Relaxed surfaces of TaNb2Re3 (P-3m1)

Miller indices refer to the conventional cell with roughly a = 4.5 Å, c = 5.5 Å. A slab's termination, or an adsorbate's site, needn't be the most stable one. Unless it was free, the lattice is the bulk crystal's, which may come from another functional.

A (11-20) slab (8 Nb, 12 Re and 4 Ta atoms), relaxed in RPBE:
24
Lattice="5.5684 0 0 0 7.8761 0 0 0 21.7209" pbc="T T F"
Nb 3.724 1.314 7.446
Nb 1.844 6.563 7.446
Ta 0 3.938 7.478
Re 0.938 1.32 7.584
Re 2.784 3.938 7.589
Re 4.631 6.556 7.584
Ta 0 0 9.707
Re 2.784 0 9.718
Nb 1.857 2.623 9.707
Re 4.641 2.625 9.726
Re 0.928 5.251 9.726
Nb 3.711 5.253 9.707
Re 0.928 1.313 11.995
Nb 3.711 1.315 12.014
Ta 0 3.938 12.014
Re 2.784 3.938 12.003
Nb 1.857 6.561 12.014
Re 4.641 6.563 11.995
Re 2.784 0 14.131
Re 4.631 2.618 14.137
Re 0.938 5.258 14.137
Ta 0 0 14.243
Nb 1.844 2.625 14.275
Nb 3.724 5.252 14.275

A (11-20) slab with O added as an adsorbate (8 Nb, 1 O, 12 Re and 4 Ta atoms), relaxed in RPBE with the first 12 atoms held:
25
Lattice="5.5684 0 0 0 7.8761 0 0 0 21.7209" pbc="T T F"
Nb 3.724 1.314 6.196
Ta 0 3.938 6.228
Nb 1.844 6.563 6.196
Re 0.938 1.32 6.334
Re 2.784 3.938 6.339
Re 4.631 6.556 6.334
Ta 0 0 8.457
Re 2.784 0 8.468
Nb 1.857 2.623 8.457
Re 4.641 2.625 8.476
Re 0.928 5.251 8.476
Nb 3.711 5.253 8.457
Re 2.785 3.936 10.735
Re 4.65 6.551 10.721
Re 0.93 1.311 10.757
Nb 3.719 1.317 10.769
Ta 0.004 3.933 10.776
Nb 1.853 6.558 10.765
Re 2.891 7.809 12.826
Re 4.518 2.663 12.909
Re 0.968 5.271 12.882
Nb 3.751 5.226 13.025
Ta 0.016 0.016 13.072
Nb 1.842 2.633 13.086
O 0.342 1.676 14.189

A (11-20) slab with O added as an adsorbate (8 Nb, 1 O, 12 Re and 4 Ta atoms), relaxed in RPBE with the first 12 atoms held:
25
Lattice="5.5684 0 0 0 7.8761 0 0 0 21.7209" pbc="T T F"
Nb 3.724 1.314 6.196
Ta 0 3.938 6.228
Nb 1.844 6.563 6.196
Re 0.938 1.32 6.334
Re 2.784 3.938 6.339
Re 4.631 6.556 6.334
Ta 0 0 8.457
Re 2.784 0 8.468
Nb 1.857 2.623 8.457
Re 4.641 2.625 8.476
Re 0.928 5.251 8.476
Nb 3.711 5.253 8.457
Re 0.936 1.301 10.72
Re 4.646 6.563 10.73
Nb 3.706 1.312 10.768
Ta 0.006 3.943 10.768
Re 2.786 3.937 10.765
Nb 1.865 6.556 10.775
Re 4.743 2.551 12.839
Re 2.807 0.012 12.873
Re 0.833 5.294 12.915
Ta 0.022 7.846 12.989
Nb 1.844 2.633 13.108
Nb 3.712 5.251 13.089
O 2.219 4.334 14.195

A (01-12) slab (8 Nb, 12 Re and 4 Ta atoms), relaxed in RPBE:
24
Lattice="4.5472 0 0 0 9.6457 0 0 0 21.7267" pbc="T T F"
Nb 2.274 3.222 7.447
Ta 2.274 6.431 7.479
Nb 2.274 9.64 7.454
Re 0 1.612 7.589
Re 0 4.832 7.589
Re 0 8.028 7.582
Ta 0 0.002 9.715
Re 2.274 1.609 9.724
Nb 0 3.213 9.709
Re 2.274 4.82 9.728
Nb 0 6.432 9.707
Re 2.274 8.04 9.728
Nb 2.274 0.002 12.017
Re 0 1.606 12.003
Ta 2.274 3.214 12.012
Re 0 4.821 11.999
Nb 2.274 6.43 12.019
Re 0 8.042 11.998
Re 2.274 1.603 14.137
Re 2.274 4.833 14.145
Re 2.274 8.03 14.138
Ta 0 6.43 14.248
Nb 0 3.221 14.273
Nb 0 9.639 14.279

A (01-12) slab with O added as an adsorbate (16 Nb, 1 O, 24 Re and 8 Ta atoms), relaxed in RPBE with the first 24 atoms held:
49
Lattice="9.0945 0 0 0 9.6457 0 0 0 21.7267" pbc="T T F"
Nb 2.274 3.222 6.197
Nb 6.821 3.222 6.197
Ta 2.274 6.431 6.229
Ta 6.821 6.431 6.229
Nb 2.274 9.64 6.204
Nb 6.821 9.64 6.204
Re 0 1.612 6.339
Re 4.547 1.612 6.339
Re 0 4.832 6.339
Re 4.547 4.832 6.339
Re 0 8.028 6.332
Re 4.547 8.028 6.332
Ta 0 0.002 8.465
Ta 4.547 0.002 8.465
Re 2.274 1.609 8.474
Re 6.821 1.609 8.474
Nb 0 3.213 8.459
Nb 4.547 3.213 8.459
Re 2.274 4.82 8.478
Re 6.821 4.82 8.478
Nb 0 6.432 8.457
Nb 4.547 6.432 8.457
Re 2.274 8.04 8.478
Re 6.821 8.04 8.478
Re 0.009 1.61 10.745
Re 0.009 4.817 10.74
Re 4.549 4.818 10.746
Re 4.543 8.04 10.732
Nb 2.271 0.008 10.767
Nb 6.825 0.003 10.777
Re 4.55 1.609 10.753
Ta 2.276 3.214 10.763
Ta 6.827 3.214 10.761
Nb 2.271 6.424 10.77
Nb 6.827 6.43 10.78
Re 0.004 8.041 10.766
Re 2.263 1.598 12.891
Re 6.83 1.626 12.879
Re 2.271 4.841 12.901
Re 6.826 4.81 12.883
Re 2.381 8.034 12.852
Re 6.719 8.036 12.897
Nb 0.012 3.225 13.018
Nb 4.541 3.22 13.028
Ta 4.567 6.427 13.005
Nb 4.571 9.638 13.038
Ta 0.003 6.448 13.077
Nb 0.002 9.639 13.097
O 8.383 8.003 14.185

A (01-12) slab with O added as an adsorbate (16 Nb, 1 O, 24 Re and 8 Ta atoms), relaxed in RPBE with the first 24 atoms held:
49
Lattice="9.0945 0 0 0 9.6457 0 0 0 21.7267" pbc="T T F"
Nb 2.274 3.222 6.197
Nb 6.821 3.222 6.197
Ta 2.274 6.431 6.229
Ta 6.821 6.431 6.229
Nb 2.274 9.64 6.204
Nb 6.821 9.64 6.204
Re 0 1.612 6.339
Re 4.547 1.612 6.339
Re 0 4.832 6.339
Re 4.547 4.832 6.339
Re 0 8.028 6.332
Re 4.547 8.028 6.332
Ta 0 0.002 8.465
Ta 4.547 0.002 8.465
Re 2.274 1.609 8.474
Re 6.821 1.609 8.474
Nb 0 3.213 8.459
Nb 4.547 3.213 8.459
Re 2.274 4.82 8.478
Re 6.821 4.82 8.478
Nb 0 6.432 8.457
Nb 4.547 6.432 8.457
Re 2.274 8.04 8.478
Re 6.821 8.04 8.478
Re 4.541 1.608 10.734
Re 0.01 4.824 10.741
Re 4.55 4.823 10.748
Re 0.011 8.036 10.739
Re 4.55 8.039 10.747
Nb 6.825 0.002 10.779
Re 0.006 1.606 10.771
Ta 2.273 3.22 10.761
Ta 6.824 3.214 10.774
Nb 2.275 6.429 10.769
Nb 6.83 6.43 10.772
Nb 2.273 9.642 10.766
Re 2.388 1.603 12.852
Re 6.707 1.601 12.899
Re 2.266 4.827 12.901
Re 6.828 4.856 12.888
Re 2.266 8.035 12.894
Re 6.828 8.007 12.88
Nb 4.571 3.221 13.037
Ta 0.013 6.43 12.992
Ta 4.541 6.429 12.994
Nb 4.569 9.638 13.042
Nb 0.008 0.011 13.101
Nb 0.009 3.203 13.097
O 8.349 1.611 14.179
